Relaxed point defects in CdZn2S3 (Cc)

Each is one defect in a periodic cell, named by the atoms that it adds and removes. Nearby atoms may have rearranged, and its site needn't be the most stable one. Unless it was free, the lattice is the bulk crystal's, which may come from another functional.

In in place of one Zn atom (Cd8InS24Zn15, charge +1), relaxed in r2SCAN:
48
Lattice="-5.607 5.9019 6.3856 -5.607 -5.9019 6.3856 7.9663 5.9019 6.3942" pbc="T T T"
S 0.118 1.008 2.46
Cd -1.144 -1.092 3.2
S -4.602 0.973 5.538
S -4.397 -2.798 5.564
S -1.04 -1.129 5.71
S -1.006 3.09 5.682
S -4.423 4.76 5.691
S 2.349 4.78 5.725
Cd -2.238 0.965 6.417
Zn 4.572 4.918 6.403
Zn -2.239 4.969 6.432
Zn 1.252 2.88 6.451
S -5.64 -0.855 8.707
S -5.505 2.799 8.739
S 4.458 4.945 8.745
S -2.118 -3.105 8.757
S 1.282 2.793 8.782
S -2.309 4.931 8.756
S -2.143 1.144 8.917
S 1.224 7.021 8.899
In -6.706 -2.896 9.591
Cd -3.228 -1.012 9.601
Zn -6.746 1.038 9.61
Zn 0.069 0.974 9.599
Zn -3.332 3.015 9.604
Zn 3.468 3.015 9.606
Cd 0.087 4.871 9.572
Zn 3.413 6.84 9.602
Zn -3.26 6.87 9.616
S -6.818 0.963 11.939
S -0.035 0.957 11.942
S -3.243 3.105 11.946
S -3.419 6.858 11.94
S 0.169 9.01 11.948
S 0.137 4.785 12.101
Cd 2.376 1.008 12.678
Zn -1.048 2.897 12.715
Zn 2.357 4.933 12.723
Cd -4.42 1.026 12.763
Zn -7.816 2.892 12.797
Zn -4.432 4.928 12.788
Cd -1.018 6.936 12.756
Zn 2.348 8.796 12.788
S -1.05 2.809 15.102
S -4.556 4.94 15.125
S -0.972 7.035 15.283
Zn -5.531 3.005 15.986
Cd -2.187 4.938 15.959

In in place of one Zn atom (Cd8InS24Zn15, charge -1), loosely relaxed in r2SCAN:
48
Lattice="-5.607 5.9019 6.3856 -5.607 -5.9019 6.3856 7.9663 5.9019 6.3942" pbc="T T T"
S -0.023 1.317 2.588
Cd -1.055 -0.895 3.156
S -4.566 1.009 5.415
S -4.341 -2.828 5.566
S -1.036 -1.107 5.69
S -4.42 4.829 5.706
S 2.399 4.765 5.729
S -0.857 3.064 6.101
Cd -2.23 0.995 6.43
Zn -2.191 4.931 6.446
Zn 4.614 4.897 6.391
Cd -5.593 -4.851 6.468
Zn 1.359 2.865 6.572
S -5.453 -0.744 8.558
S -2.099 -3.119 8.735
S -5.566 2.884 8.681
S 4.504 4.885 8.731
S -2.426 5.012 8.781
S 1.402 2.763 8.893
S 1.094 6.887 8.877
S -2.109 1.139 8.961
Zn -6.668 0.987 9.52
Zn -3.388 3.015 9.485
Cd -0.033 4.744 9.536
Zn 3.328 6.761 9.468
Cd -3.208 -1.034 9.59
Zn 0.126 0.937 9.567
Zn 3.593 2.946 9.636
Zn -3.428 6.955 9.616
In -7.167 -2.377 9.86
S -3.321 3.1 11.803
S -6.792 0.944 11.892
S 0.023 0.901 11.894
S 0.191 8.973 11.906
S -3.384 6.849 11.965
S 0.181 4.713 12.065
Zn -1.118 2.82 12.543
Cd -4.394 1.015 12.741
Zn 2.441 4.956 12.666
Cd -0.96 6.864 12.713
Zn 2.388 8.821 12.731
Zn -7.764 2.882 12.771
Zn -4.428 4.915 12.776
S -1.391 2.631 14.769
S -4.518 4.9 15.112
S -0.927 6.965 15.237
Zn -5.518 2.961 15.944
Cd -2.064 4.787 15.927

In in place of one Zn atom (Cd8InS24Zn15, atomic moments summing to 0.7 μB), relaxed in r2SCAN:
48
Lattice="-5.607 5.9019 6.3856 -5.607 -5.9019 6.3856 7.9663 5.9019 6.3942" pbc="T T T"
S 0.129 1.054 2.452
Cd -1.113 -1.021 3.188
S -4.594 0.986 5.491
S -4.378 -2.797 5.564
S -1.046 -1.106 5.707
S -4.395 4.77 5.662
S 2.374 4.788 5.728
S -0.929 3.105 5.879
Cd -2.233 1.006 6.419
Zn 4.59 4.923 6.402
Zn -2.214 4.963 6.447
Zn 1.292 2.894 6.514
S -5.586 -0.821 8.661
S -5.53 2.832 8.712
S 4.472 4.938 8.741
S -2.113 -3.097 8.755
S 1.339 2.784 8.838
S -2.328 4.955 8.773
S -2.136 1.146 8.932
S 1.177 6.985 8.89
Cd -3.241 -1.01 9.595
Zn -6.709 1.018 9.579
Zn 0.076 0.977 9.595
Zn -3.356 3.02 9.554
Zn 3.525 3 9.619
Cd 0.064 4.833 9.561
Zn 3.384 6.837 9.553
Zn -3.291 6.891 9.62
In -6.838 -2.84 9.669
S -6.819 0.968 11.921
S -0.021 0.957 11.931
S -3.29 3.109 11.882
S 0.179 9.009 11.936
S -3.411 6.867 11.955
S 0.151 4.773 12.089
Zn -1.097 2.893 12.648
Cd 2.391 1.01 12.699
Zn 2.38 4.948 12.721
Cd -0.999 6.922 12.746
Cd -4.421 1.027 12.752
Zn -7.802 2.9 12.793
Zn -4.436 4.929 12.782
Zn 2.369 8.81 12.762
S -1.224 2.778 14.953
S -4.569 4.941 15.119
S -0.946 7.016 15.273
Cd -2.17 4.906 15.922
Zn -5.531 2.998 15.975

In in place of one Zn atom (Cd8InS24Zn15, charge +1), relaxed in HSE06:
48
Lattice="-5.607 5.9019 6.3856 -5.607 -5.9019 6.3856 7.9663 5.9019 6.3942" pbc="T T T"
S 0.111 1.012 2.461
Cd -1.138 -1.086 3.199
S -4.595 0.975 5.545
S -4.401 -2.812 5.562
S -1.043 -1.118 5.701
S -1.017 3.083 5.668
S -4.43 4.773 5.684
S 2.342 4.792 5.716
Cd -2.237 0.965 6.415
Zn 1.245 2.888 6.446
Zn 4.567 4.918 6.403
Zn -2.243 4.971 6.429
S -5.638 -0.871 8.715
S -5.509 2.807 8.741
S 4.469 4.942 8.748
S -2.122 -3.095 8.758
S 1.277 2.806 8.78
S -2.301 4.932 8.758
S -2.147 1.131 8.908
S 1.224 7.014 8.894
In -6.707 -2.899 9.59
Cd -3.233 -1.014 9.602
Zn -6.742 1.036 9.611
Zn 0.07 0.98 9.598
Zn -3.328 3.01 9.603
Zn 3.471 3.006 9.601
Cd 0.087 4.875 9.574
Zn 3.417 6.838 9.605
Zn -3.26 6.873 9.621
S -6.808 0.965 11.943
S -0.027 0.957 11.945
S -3.244 3.094 11.948
S -3.414 6.859 11.948
S 0.16 9.001 11.951
S 0.136 4.795 12.095
Cd 2.371 1.009 12.688
Zn -1.044 2.901 12.717
Zn 2.361 4.926 12.727
Cd -4.421 1.026 12.768
Zn -7.815 2.898 12.795
Zn -4.432 4.921 12.789
Cd -1.02 6.934 12.757
Zn 2.344 8.803 12.785
S -1.041 2.817 15.111
S -4.547 4.94 15.129
S -0.972 7.02 15.276
Zn -5.532 3.003 15.988
Cd -2.186 4.935 15.96

In in place of one Zn atom (Cd8InS24Zn15, atomic moments summing to 0.6 μB), relaxed in HSE06:
48
Lattice="-5.607 5.9019 6.3856 -5.607 -5.9019 6.3856 7.9663 5.9019 6.3942" pbc="T T T"
S 0.086 1.108 2.486
Cd -1.097 -1.004 3.185
S -4.572 0.983 5.495
S -4.376 -2.811 5.579
S -1.05 -1.105 5.697
S -4.4 4.783 5.664
S 2.371 4.783 5.731
S -0.929 3.091 5.894
Cd -2.227 0.995 6.429
Zn 4.591 4.918 6.405
Zn 1.294 2.889 6.533
Zn -2.209 4.959 6.454
S -5.588 -0.852 8.673
S -5.547 2.834 8.709
S 4.489 4.927 8.749
S -2.119 -3.103 8.765
S -2.337 4.959 8.786
S -2.151 1.126 8.941
S 1.34 2.782 8.86
S 1.159 6.963 8.884
Zn 3.375 6.823 9.549
Cd -3.252 -1.03 9.607
Zn -6.702 1.001 9.577
Zn 0.075 0.962 9.594
Zn -3.369 3.01 9.55
Zn 3.537 2.987 9.637
Cd 0.05 4.819 9.568
Zn -3.319 6.895 9.632
In -6.886 -2.8 9.708
S 0.001 0.944 11.934
S -6.799 0.965 11.928
S -3.294 3.097 11.884
S 0.175 8.993 11.94
S -3.391 6.869 11.971
S 0.149 4.766 12.089
Zn -1.094 2.878 12.646
Cd 2.391 1.011 12.738
Zn 2.387 4.943 12.731
Cd -0.989 6.912 12.75
Cd -4.413 1.019 12.761
Zn -7.793 2.896 12.798
Zn -4.436 4.93 12.779
Zn 2.372 8.809 12.755
S -1.225 2.763 14.955
S -4.552 4.929 15.119
S -0.949 6.996 15.269
Cd -2.162 4.888 15.929
Zn -5.532 2.989 15.977

In in place of one Zn atom (Cd8InS24Zn15, charge -1), relaxed in HSE06:
48
Lattice="-5.607 5.9019 6.3856 -5.607 -5.9019 6.3856 7.9663 5.9019 6.3942" pbc="T T T"
S -0.031 1.322 2.585
Cd -1.054 -0.886 3.161
S -4.55 1.014 5.425
S -4.346 -2.832 5.571
S -1.037 -1.105 5.683
S -4.428 4.841 5.696
S 2.397 4.768 5.724
S -0.876 3.058 6.085
Cd -2.223 0.99 6.424
Zn -2.199 4.934 6.435
Zn 4.616 4.894 6.395
Cd -5.598 -4.845 6.475
Zn 1.345 2.865 6.567
S -5.442 -0.746 8.564
S -2.106 -3.117 8.742
S -5.575 2.894 8.68
S 4.516 4.877 8.738
S -2.411 5.003 8.776
S -2.112 1.133 8.946
S 1.388 2.77 8.892
S 1.101 6.885 8.867
Zn -6.664 0.99 9.521
Zn -3.392 3.01 9.482
Cd -0.031 4.753 9.535
Zn 3.338 6.757 9.477
Cd -3.202 -1.032 9.595
Zn 0.126 0.931 9.565
Zn 3.59 2.937 9.638
Zn -3.429 6.944 9.614
In -7.167 -2.362 9.866
S -3.327 3.087 11.807
S -6.781 0.946 11.891
S 0.03 0.904 11.899
S 0.184 8.959 11.906
S -3.371 6.855 11.965
S 0.174 4.72 12.055
Zn -1.119 2.824 12.554
Cd -4.395 1.011 12.745
Zn 2.437 4.958 12.667
Cd -0.961 6.86 12.716
Zn 2.386 8.825 12.727
Zn -7.762 2.88 12.772
Zn -4.423 4.915 12.771
S -1.392 2.644 14.789
S -4.507 4.895 15.108
S -0.928 6.953 15.234
Zn -5.516 2.959 15.943
Cd -2.067 4.791 15.936

Br in place of one S atom (BrCd8S23Zn16, charge -1), relaxed in r2SCAN:
48
Lattice="-5.607 5.9019 6.3856 -5.607 -5.9019 6.3856 7.9663 5.9019 6.3942" pbc="T T T"
Cd -1.115 -0.924 2.763
Br 0.516 1.807 2.793
S -1.028 -1.099 5.431
S -4.623 0.887 5.525
S -4.355 4.711 5.594
S 2.327 4.773 5.643
S -4.512 -3.023 5.687
S -1.042 3.15 5.651
Zn -2.263 -2.922 6.289
Cd -2.199 0.972 6.267
Zn -5.509 2.86 6.414
Zn 1.196 2.9 6.386
Zn 4.532 4.934 6.434
Zn -2.233 5.005 6.433
Cd 7.53 6.209 6.857
S -1.935 -2.97 8.688
S -5.807 -0.834 8.703
S 1.223 2.775 8.729
S -2.174 1.082 8.802
S -5.415 2.733 8.752
S 4.254 4.848 8.776
S -2.294 4.963 8.771
S 1.241 7.055 8.884
Cd -3.399 -1.052 9.503
Zn 0.016 0.964 9.526
Cd 0.133 4.878 9.544
Zn -6.723 1.077 9.627
Zn -3.282 2.973 9.583
Zn 3.443 6.834 9.593
Zn -6.925 -2.542 9.746
Zn -2.828 6.981 9.749
Zn 3.356 2.969 9.769
S -0.149 0.966 11.833
S -3.209 3.094 11.926
S 0.231 9.048 11.946
S -6.805 1.009 11.954
S -3.3 6.872 12.018
S 0.142 4.797 12.074
Cd -4.397 1.025 12.738
Zn 2.382 4.799 12.749
Zn -4.465 4.913 12.67
Zn -1.001 2.898 12.751
Cd -0.887 6.975 12.83
S -4.48 4.991 15.031
S -0.944 2.759 15.118
S -0.969 7.086 15.331
Cd -2.107 4.912 15.874
Zn -5.412 3.094 15.981

Br in place of one S atom (BrCd8S23Zn16, charge +1), relaxed in r2SCAN:
48
Lattice="-5.607 5.9019 6.3856 -5.607 -5.9019 6.3856 7.9663 5.9019 6.3942" pbc="T T T"
Br 0.054 1.086 2.497
Cd -1.248 -1.275 3.266
S -4.614 0.952 5.548
S -4.384 -2.785 5.558
S -1.006 3.101 5.571
S -1.035 -1.107 5.737
S -4.407 4.762 5.699
S 2.353 4.787 5.717
Cd -2.228 1.032 6.375
Zn 1.199 2.908 6.406
Zn -2.197 4.935 6.41
Zn 4.572 4.911 6.39
S -5.699 -0.949 8.735
S -5.474 2.783 8.734
S -2.297 4.918 8.749
S 4.436 4.948 8.734
S -2.097 -3.08 8.752
S 1.281 2.786 8.751
S -2.149 1.112 8.894
S 1.248 7.021 8.902
Cd -3.305 -1.016 9.589
Zn -6.703 0.982 9.591
Zn 0.055 0.977 9.584
Zn -3.295 2.993 9.617
Zn 3.459 3.002 9.588
Cd 0.115 4.867 9.566
Zn 3.448 6.886 9.613
Zn -6.858 -2.68 9.669
Zn -3.06 6.864 9.685
S -6.811 0.957 11.932
S -0.054 0.962 11.935
S -3.217 3.101 11.952
S -3.42 6.862 11.953
S 0.176 9.005 11.952
S 0.137 4.788 12.094
Cd 2.375 1.009 12.477
Cd -4.413 1.028 12.764
Zn -7.798 2.882 12.79
Zn -1.026 2.911 12.782
Zn -4.414 4.91 12.792
Zn 2.34 4.92 12.781
Cd -1.008 6.931 12.785
Zn 2.358 8.791 12.778
S -0.954 2.8 15.136
S -4.54 4.948 15.13
S -0.955 7.023 15.307
Cd -2.148 4.883 15.938
Zn -5.503 3.009 15.987

Br in place of one S atom (BrCd8S23Zn16, charge +1), relaxed in HSE06:
48
Lattice="-5.607 5.9019 6.3856 -5.607 -5.9019 6.3856 7.9663 5.9019 6.3942" pbc="T T T"
Br 0.057 1.09 2.501
Cd -1.238 -1.264 3.263
S -4.392 -2.79 5.556
S -4.6 0.958 5.554
S -1.013 3.092 5.581
S -1.041 -1.103 5.727
S -4.415 4.766 5.689
S 2.352 4.796 5.71
Cd -2.227 1.028 6.378
Zn 1.201 2.912 6.403
Zn -2.2 4.943 6.402
Zn 4.573 4.91 6.39
S -5.685 -0.955 8.735
S -5.484 2.784 8.738
S -2.279 4.911 8.745
S 4.449 4.95 8.737
S -2.106 -3.075 8.759
S 1.273 2.792 8.751
S -2.16 1.107 8.886
S 1.241 7.015 8.897
Cd -3.304 -1.017 9.592
Zn -6.706 0.976 9.591
Zn 0.049 0.977 9.576
Zn -3.299 2.992 9.618
Zn 3.458 3.003 9.581
Cd 0.12 4.867 9.57
Zn 3.444 6.885 9.616
Zn -6.857 -2.685 9.675
Zn -3.052 6.856 9.688
S -6.796 0.968 11.936
S -0.046 0.964 11.931
S -3.222 3.091 11.955
S -3.408 6.862 11.958
S 0.167 8.994 11.951
S 0.133 4.797 12.086
Cd 2.372 1.007 12.49
Cd -4.413 1.026 12.771
Zn -7.804 2.887 12.795
Zn -1.026 2.914 12.778
Zn -4.416 4.907 12.79
Zn 2.341 4.924 12.779
Cd -1.009 6.929 12.789
Zn 2.352 8.793 12.779
S -0.959 2.804 15.138
S -4.525 4.946 15.131
S -0.962 7.015 15.3
Cd -2.146 4.881 15.939
Zn -5.505 3.011 15.986

Br in place of one S atom (BrCd8S23Zn16, charge -1), loosely relaxed in HSE06:
48
Lattice="-5.607 5.9019 6.3856 -5.607 -5.9019 6.3856 7.9663 5.9019 6.3942" pbc="T T T"
Cd -1.122 -0.924 2.744
Br 0.516 1.828 2.808
S -1.04 -1.091 5.414
S -4.605 0.892 5.536
S -4.362 4.719 5.594
S -4.522 -3.034 5.704
S -1.048 3.142 5.651
S 2.32 4.774 5.652
Zn -2.26 -2.922 6.285
Cd -2.197 0.966 6.272
Zn -5.516 2.869 6.414
Zn 1.194 2.892 6.382
Zn 4.532 4.939 6.436
Zn -2.238 5.003 6.433
Cd 7.541 6.236 6.848
S -1.938 -2.968 8.684
S -5.776 -0.833 8.705
S -5.425 2.741 8.75
S 1.234 2.778 8.733
S -2.191 1.066 8.793
S 4.251 4.842 8.772
S -2.278 4.965 8.775
S 1.238 7.043 8.871
Cd -3.391 -1.058 9.52
Zn 0.009 0.962 9.511
Cd 0.139 4.874 9.549
Zn -6.716 1.074 9.631
Zn -3.283 2.972 9.581
Zn 3.443 6.832 9.598
Zn -6.927 -2.532 9.748
Zn -2.831 6.982 9.747
Zn 3.366 2.955 9.777
S -0.133 0.958 11.82
S -3.219 3.107 11.928
S 0.223 9.053 11.948
S -6.795 1.006 11.963
S -3.285 6.872 12.016
S 0.133 4.795 12.073
Cd -4.4 1.025 12.739
Zn -1.006 2.886 12.742
Zn 2.378 4.802 12.748
Zn -4.478 4.928 12.667
Cd -0.891 6.976 12.832
S -4.472 4.988 15.032
S -0.948 2.768 15.115
S -0.964 7.069 15.326
Cd -2.109 4.907 15.885
Zn -5.411 3.091 15.981

In in place of one Cd atom (Cd7InS24Zn16, charge +1), relaxed in r2SCAN:
48
Lattice="-5.607 5.9019 6.3856 -5.607 -5.9019 6.3856 7.9663 5.9019 6.3942" pbc="T T T"
S 0.061 1.112 2.479
Cd -1.109 -1.07 3.189
S -1.016 3.098 5.549
S -4.426 -2.838 5.573
S -4.59 0.964 5.558
S -1.05 -1.122 5.703
S -4.455 4.82 5.703
S 2.367 4.787 5.711
In -5.598 -4.88 6.388
Cd -2.194 1.025 6.4
Zn -5.627 2.874 6.416
Zn 1.187 2.902 6.394
Zn -2.183 4.932 6.399
Zn 4.565 4.884 6.433
S -5.696 -0.964 8.743
S 1.275 2.804 8.748
S -2.313 4.932 8.73
S -2.118 -3.104 8.754
S -5.492 2.791 8.753
S 4.467 4.936 8.773
S -2.129 1.12 8.925
S 1.244 7.024 8.901
Zn -6.728 -2.863 9.593
Cd -3.299 -1.024 9.573
Zn -6.708 0.972 9.585
Zn 0.09 0.975 9.56
Zn -3.301 3.007 9.604
Zn 3.46 2.988 9.562
Cd 0.084 4.883 9.56
Zn -3.286 6.868 9.588
Zn 3.446 6.877 9.607
S -6.807 0.961 11.926
S -3.446 6.862 11.917
S 0.171 9 11.95
S 0.015 0.961 11.962
S -3.211 3.098 11.952
S 0.138 4.783 12.089
Cd -1.045 6.925 12.747
Cd -4.409 1.025 12.763
Zn -7.779 2.882 12.801
Zn -1.038 2.925 12.816
Zn -4.432 4.917 12.777
Zn 2.332 4.953 12.805
S -4.531 4.933 15.124
S -0.942 2.793 15.16
S -0.958 7.022 15.278
Cd -2.134 4.886 15.909
Zn -5.529 3.002 15.978

In in place of one Cd atom (Cd7InS24Zn16, charge -1), relaxed in r2SCAN:
48
Lattice="-5.607 5.9019 6.3856 -5.607 -5.9019 6.3856 7.9663 5.9019 6.3942" pbc="T T T"
S 0.1 1.13 2.227
Cd -1.058 -0.923 3.119
S -4.695 0.951 5.531
S -0.941 3.006 5.515
S -4.182 -2.556 5.606
S -0.98 -1.046 5.667
S 2.276 4.725 5.717
S -4.216 4.522 5.808
Cd -2.299 1.022 6.322
Zn 1.19 2.82 6.432
Zn -2.065 4.828 6.448
Zn 4.47 4.878 6.442
Zn -5.603 -0.978 6.455
Zn -5.61 2.858 6.466
S -2.086 -3.083 8.783
S -5.726 -0.957 8.786
S -2.181 1.127 8.844
S -5.536 2.805 8.808
S 1.296 2.775 8.795
S -2.272 4.926 8.786
S 4.463 4.939 8.767
S 1.244 7.016 8.907
Zn -6.667 -2.979 9.521
Zn -3.37 6.883 9.512
Cd -3.312 -1.013 9.575
Zn -6.729 0.98 9.645
Zn -3.327 3.006 9.602
Cd 0.118 4.857 9.613
Zn 3.463 6.89 9.59
Zn 0.021 0.984 9.657
Zn 3.505 3.011 9.699
S -0.444 0.958 11.943
S -3.37 6.863 11.895
S -6.8 0.946 11.987
S -3.297 3.149 11.955
S 0.174 9.025 11.98
In 2.344 0.993 12.077
S 0.147 4.748 12.14
Cd -4.381 1.021 12.758
Zn -1.135 2.93 12.847
Zn -7.689 2.951 12.827
Zn -4.422 4.993 12.807
Cd -0.988 6.919 12.778
S -0.957 2.833 15.177
S -4.534 4.963 15.161
S -0.963 7.02 15.309
Zn -5.505 3.014 16.01
Cd -2.148 4.904 16.11

In in place of one Cd atom (Cd7InS24Zn16, atomic moments summing to 0.7 μB), relaxed in r2SCAN:
48
Lattice="-5.607 5.9019 6.3856 -5.607 -5.9019 6.3856 7.9663 5.9019 6.3942" pbc="T T T"
S 0.08 1.11 2.518
Cd -1.114 -1.033 3.182
S -4.319 -2.721 5.543
S -4.639 0.953 5.532
S -0.995 3.083 5.56
S -1.022 -1.099 5.707
S -4.361 4.697 5.694
S 2.318 4.765 5.694
Cd -2.241 1.025 6.346
Zn -5.615 -0.979 6.404
Zn -5.613 2.879 6.406
Zn 1.186 2.876 6.403
Zn -2.167 4.905 6.417
Zn 4.522 4.887 6.394
S -5.721 -0.969 8.744
S 4.46 4.94 8.733
S -2.11 -3.1 8.758
S -5.521 2.798 8.752
S 1.278 2.792 8.759
S -2.316 4.938 8.754
S -2.171 1.121 8.869
S 1.245 7.016 8.893
Zn -6.712 -2.902 9.594
Cd -3.316 -1.024 9.557
Zn -6.717 0.973 9.597
Zn 0.039 0.979 9.569
Zn -3.326 3.004 9.587
Zn 3.473 3.007 9.591
Cd 0.087 4.87 9.569
Zn -3.306 6.883 9.606
Zn 3.458 6.881 9.585
S -0.188 0.947 11.901
S -6.813 0.955 11.94
S -3.25 3.107 11.936
S -3.403 6.855 11.947
S 0.172 9.005 11.945
S 0.141 4.767 12.096
In 2.344 1.019 12.689
Cd -4.411 1.021 12.751
Zn -7.759 2.908 12.799
Zn -1.073 2.906 12.787
Zn -4.423 4.929 12.791
Cd -1.005 6.92 12.765
S -0.936 2.797 15.132
S -4.535 4.944 15.138
S -0.965 7.019 15.293
Zn -5.523 3.002 15.978
Cd -2.133 4.876 15.954

In in place of one Cd atom (Cd7InS24Zn16, atomic moments summing to 0.7 μB), relaxed in HSE06:
48
Lattice="-5.607 5.9019 6.3856 -5.607 -5.9019 6.3856 7.9663 5.9019 6.3942" pbc="T T T"
S 0.083 1.111 2.485
Cd -1.098 -1.021 3.184
S -4.617 0.957 5.536
S -4.321 -2.724 5.556
S -0.994 3.072 5.558
S -1.025 -1.09 5.7
S -4.365 4.706 5.705
S 2.313 4.766 5.698
Zn -5.613 -0.974 6.407
Cd -2.234 1.026 6.351
Zn -5.61 2.877 6.415
Zn 1.185 2.87 6.414
Zn -2.161 4.903 6.418
Zn 4.521 4.895 6.402
S -5.698 -0.964 8.749
S 4.483 4.942 8.742
S -2.108 -3.09 8.769
S -5.521 2.807 8.764
S 1.278 2.799 8.773
S -2.291 4.938 8.759
S -2.174 1.118 8.867
S 1.238 7.015 8.89
Zn -6.702 -2.901 9.589
Cd -3.306 -1.02 9.569
Zn -6.716 0.975 9.602
Zn 0.042 0.977 9.573
Zn -3.321 3.008 9.594
Zn 3.484 3.009 9.601
Cd 0.098 4.876 9.577
Zn -3.305 6.882 9.601
Zn 3.456 6.879 9.586
S -6.791 0.958 11.949
S -0.176 0.954 11.907
S -3.256 3.112 11.948
S -3.378 6.864 11.946
S 0.168 9.002 11.961
S 0.137 4.768 12.095
In 2.342 1.022 12.67
Cd -4.401 1.021 12.76
Zn -7.757 2.91 12.804
Zn -1.073 2.907 12.799
Zn -4.423 4.945 12.793
Cd -0.996 6.917 12.772
S -0.937 2.803 15.148
S -4.513 4.941 15.142
S -0.968 7.013 15.292
Zn -5.518 3.007 15.991
Cd -2.126 4.875 15.967

In in place of one Cd atom (Cd7InS24Zn16, charge -1), loosely relaxed in HSE06:
48
Lattice="-5.607 5.9019 6.3856 -5.607 -5.9019 6.3856 7.9663 5.9019 6.3942" pbc="T T T"
S 0.082 1.128 2.208
Cd -1.047 -0.921 3.115
S -4.673 0.952 5.536
S -0.947 3.003 5.52
S -4.193 -2.569 5.608
S -0.991 -1.046 5.653
S 2.267 4.725 5.71
S -4.224 4.526 5.797
Cd -2.293 1.021 6.328
Zn -5.61 -0.977 6.449
Zn 1.188 2.813 6.438
Zn -2.067 4.835 6.446
Zn 4.468 4.885 6.439
Zn -5.614 2.854 6.47
S -2.087 -3.085 8.792
S -5.701 -0.959 8.782
S -2.195 1.129 8.845
S -5.547 2.8 8.815
S 1.288 2.767 8.806
S -2.252 4.933 8.787
S 4.489 4.946 8.766
S 1.229 7.022 8.901
Zn -6.663 -2.974 9.524
Zn -3.384 6.881 9.505
Cd -3.303 -1.015 9.578
Zn -6.736 0.968 9.644
Zn -3.331 3.015 9.601
Cd 0.131 4.859 9.613
Zn 3.454 6.884 9.589
Zn 0.017 0.968 9.652
Zn 3.504 3.022 9.695
S -0.432 0.966 11.941
S -3.348 6.866 11.892
S -6.785 0.951 11.988
S -3.301 3.147 11.959
S 0.166 9.019 11.99
In 2.338 0.994 12.065
S 0.133 4.751 12.13
Cd -4.379 1.019 12.763
Zn -7.692 2.952 12.83
Zn -4.426 4.999 12.8
Cd -0.986 6.918 12.786
Zn -1.137 2.93 12.86
S -0.957 2.828 15.195
S -4.503 4.958 15.156
S -0.979 7.02 15.313
Zn -5.506 3.026 16.017
Cd -2.139 4.902 16.106

Al in place of one Cd atom (AlCd7S24Zn16, charge +1), loosely relaxed in r2SCAN:
48
Lattice="-5.607 5.9019 6.3856 -5.607 -5.9019 6.3856 7.9663 5.9019 6.3942" pbc="T T T"
S 0.045 1.12 2.286
Cd -1.097 -1.042 3.149
S -1.042 3.113 5.515
S -4.526 -3.014 5.613
S -4.593 0.963 5.564
S -1.074 -1.136 5.673
S 2.404 4.796 5.708
S -4.556 5.001 5.759
Al -5.613 -4.877 6.401
Cd -2.182 1.025 6.403
Zn -5.62 2.908 6.401
Zn 1.177 2.917 6.359
Zn 4.61 4.905 6.45
Zn -2.23 4.962 6.37
S -2.12 -3.096 8.726
S -5.691 -0.965 8.725
S -5.475 2.808 8.736
S 1.277 2.804 8.722
S -2.326 4.929 8.705
S 4.454 4.921 8.792
S -2.092 1.111 8.937
S 1.25 7.017 8.893
Zn -6.729 -2.873 9.546
Cd 0.075 4.877 9.542
Zn -3.32 6.878 9.519
Cd -3.294 -1.021 9.568
Zn -6.697 0.984 9.553
Zn 0.126 0.98 9.603
Zn -3.281 2.993 9.597
Zn 3.451 2.956 9.576
Zn 3.451 6.878 9.612
S -6.805 0.963 11.898
S -3.182 3.091 11.948
S -3.493 6.858 11.859
S 0.171 9 11.943
S 0.191 0.972 12.033
S 0.142 4.794 12.075
Cd -4.404 1.024 12.749
Cd -1.084 6.925 12.711
Zn -7.824 2.861 12.772
Zn -0.998 2.925 12.825
Zn -4.448 4.9 12.76
Zn 2.341 4.915 12.787
S -4.544 4.931 15.114
S -0.963 2.82 15.171
S -0.949 7.017 15.248
Zn -5.531 2.992 15.968
Cd -2.154 4.916 15.952

Al in place of one Cd atom (AlCd7S24Zn16, charge -1), loosely relaxed in r2SCAN:
48
Lattice="-5.607 5.9019 6.3856 -5.607 -5.9019 6.3856 7.9663 5.9019 6.3942" pbc="T T T"
S 0.022 1.123 2.053
Cd -1.07 -0.992 3.015
S -4.6 0.918 5.55
S -0.961 3.026 5.473
S -4.446 -2.915 5.634
S -1.084 -1.134 5.561
S 2.385 4.763 5.684
S -4.364 4.706 6.06
Zn -5.595 -1.007 6.424
Cd -2.194 1.001 6.386
Zn 1.212 2.856 6.351
Zn -2.119 4.816 6.444
Zn 4.587 4.919 6.443
Zn -5.593 2.814 6.465
S -2.125 -3.128 8.712
S 1.312 2.788 8.706
S -5.673 -0.997 8.755
S -5.483 2.75 8.821
S -2.235 4.917 8.794
S 4.441 4.977 8.78
S -2.068 1.115 8.915
S 1.269 7.002 8.904
Zn -3.414 6.855 9.413
Zn -6.78 -2.951 9.455
Cd -3.262 -1.025 9.537
Zn -6.698 0.923 9.61
Zn -3.271 2.984 9.588
Zn 3.511 2.972 9.617
Cd 0.155 4.843 9.601
Zn 3.511 7.004 9.583
Zn 0.182 0.955 9.686
S -3.454 6.831 11.79
S -3.214 3.085 11.937
S 0.199 9.019 11.927
S -6.81 0.901 11.953
S -0.012 1.026 12.111
S 0.158 4.749 12.119
Al 2.379 0.887 12.332
Zn -4.478 4.898 12.68
Cd -1.041 6.91 12.66
Cd -4.395 1.008 12.758
Zn -7.803 2.874 12.751
Zn -1.083 2.943 12.993
S -4.668 4.891 14.986
S -0.861 7.087 15.162
S -1.057 3.043 15.298
Zn -5.525 2.984 15.947
Cd -2.657 5.713 16.394
